Relaxed structures: P4/nmm BiOI(001) on Cmc21 SrBi2Ta2O9(100)

2 cells of BiOI(001) on 1 of SrBi2Ta2O9(100), with [1-10] along [001]; the film is strained by −2.1% and −2.3% in the plane and +4.9% along its normal. The learned potential PET-MAD placed the film on the substrate, for up to three pairs of terminations. DFT then relaxed up to 6 Å on each side of the interface, with the rest of the substrate held and the rest of the film rigid, and the same atoms of each slab alone.

The interface (16 Bi, 8 I, 44 O, 4 Sr and 8 Ta atoms), relaxed in r2SCAN+rVV10:
80
Lattice="5.518 0 0 0 5.5331 0 0 0 57.6" pbc="T T F"
O 1.393 0.342 7.025
O 4.155 5.213 7.025
Bi 5.297 0.95 8.135
Bi 2.537 4.596 8.123
O 2.872 0.779 9.436
O 0.115 4.758 9.436
Ta 2.834 1.353 11.237
O 4.294 2.709 11.175
O 1.533 2.82 11.181
Ta 0.074 4.178 11.236
O 1.445 0.042 11.696
O 4.205 5.49 11.697
Sr 0.034 1.392 13.313
O 2.891 1.611 13.313
O 0.132 3.922 13.313
Sr 2.792 4.141 13.313
O 1.41 0.084 15.026
O 4.169 5.449 15.026
Ta 2.833 1.373 15.415
O 4.364 2.648 15.414
O 1.605 2.885 15.414
Ta 0.073 4.16 15.415
O 2.911 1.032 17.263
O 0.152 4.501 17.263
Bi 5.305 1.216 18.258
Bi 2.546 4.317 18.258
O 1.296 0.055 19.534
O 4.055 2.712 19.469
O 1.296 2.821 19.469
O 4.055 5.478 19.534
Bi 2.546 1.55 20.746
Bi 5.305 3.983 20.746
O 0.152 1.734 21.74
O 2.911 3.799 21.74
O 1.605 0.118 23.589
Ta 0.073 1.393 23.589
Ta 2.833 4.14 23.589
O 4.364 5.415 23.589
O 4.169 2.682 23.977
O 1.41 2.851 23.977
O 0.132 1.156 25.69
Sr 2.792 1.375 25.69
Sr 0.034 4.158 25.69
O 2.891 4.378 25.69
O 4.198 2.729 27.293
O 1.439 2.804 27.293
O 1.521 0.036 27.844
Ta 0.091 1.418 27.764
Ta 2.851 4.115 27.763
O 4.281 5.497 27.843
O 0.049 2.044 29.548
O 2.808 3.49 29.547
Bi 3.239 1.807 30.89
Bi 0.479 3.745 30.87
O 1.542 2.356 31.919
O 4.303 3.212 31.915
I 3.64 1.366 34.627
I 0.881 4.19 34.629
Bi 0.88 1.389 36.496
Bi 3.639 4.167 36.496
O 2.258 0.011 37.747
O 5.018 0.011 37.747
O 2.259 2.777 37.751
O 5.017 2.778 37.751
Bi 3.639 1.395 38.997
Bi 0.88 4.162 38.997
I 0.878 1.391 40.904
I 3.637 4.158 40.904
I 3.637 1.39 44.266
I 0.878 4.156 44.266
Bi 0.875 1.391 46.17
Bi 3.634 4.158 46.17
O 2.256 0.006 47.42
O 5.015 0.004 47.422
O 2.256 2.771 47.422
O 5.015 2.773 47.42
Bi 3.639 1.393 48.675
Bi 0.88 4.159 48.675
I 0.882 1.388 50.578
I 3.641 4.155 50.578

The strained slab of P4/nmm BiOI(001) alone (8 Bi, 8 I and 8 O atoms), relaxed in r2SCAN+rVV10:
24
Lattice="5.518 0 0 0 5.5331 0 0 0 30.24" pbc="T T F"
I 3.636 1.391 7.127
I 0.877 4.157 7.127
Bi 0.875 1.396 9.028
Bi 3.634 4.163 9.028
O 2.253 0.009 10.281
O 5.012 0.01 10.281
O 2.253 2.777 10.281
O 5.012 2.776 10.281
Bi 3.633 1.396 11.532
Bi 0.874 4.163 11.532
I 0.872 1.392 13.439
I 3.631 4.159 13.439
I 3.631 1.391 16.802
I 0.872 4.157 16.802
Bi 0.869 1.393 18.705
Bi 3.628 4.159 18.705
O 2.249 0.007 19.955
O 5.009 0.005 19.957
O 2.25 2.772 19.957
O 5.008 2.774 19.955
Bi 3.633 1.394 21.21
Bi 0.874 4.16 21.21
I 0.876 1.389 23.113
I 3.635 4.156 23.113
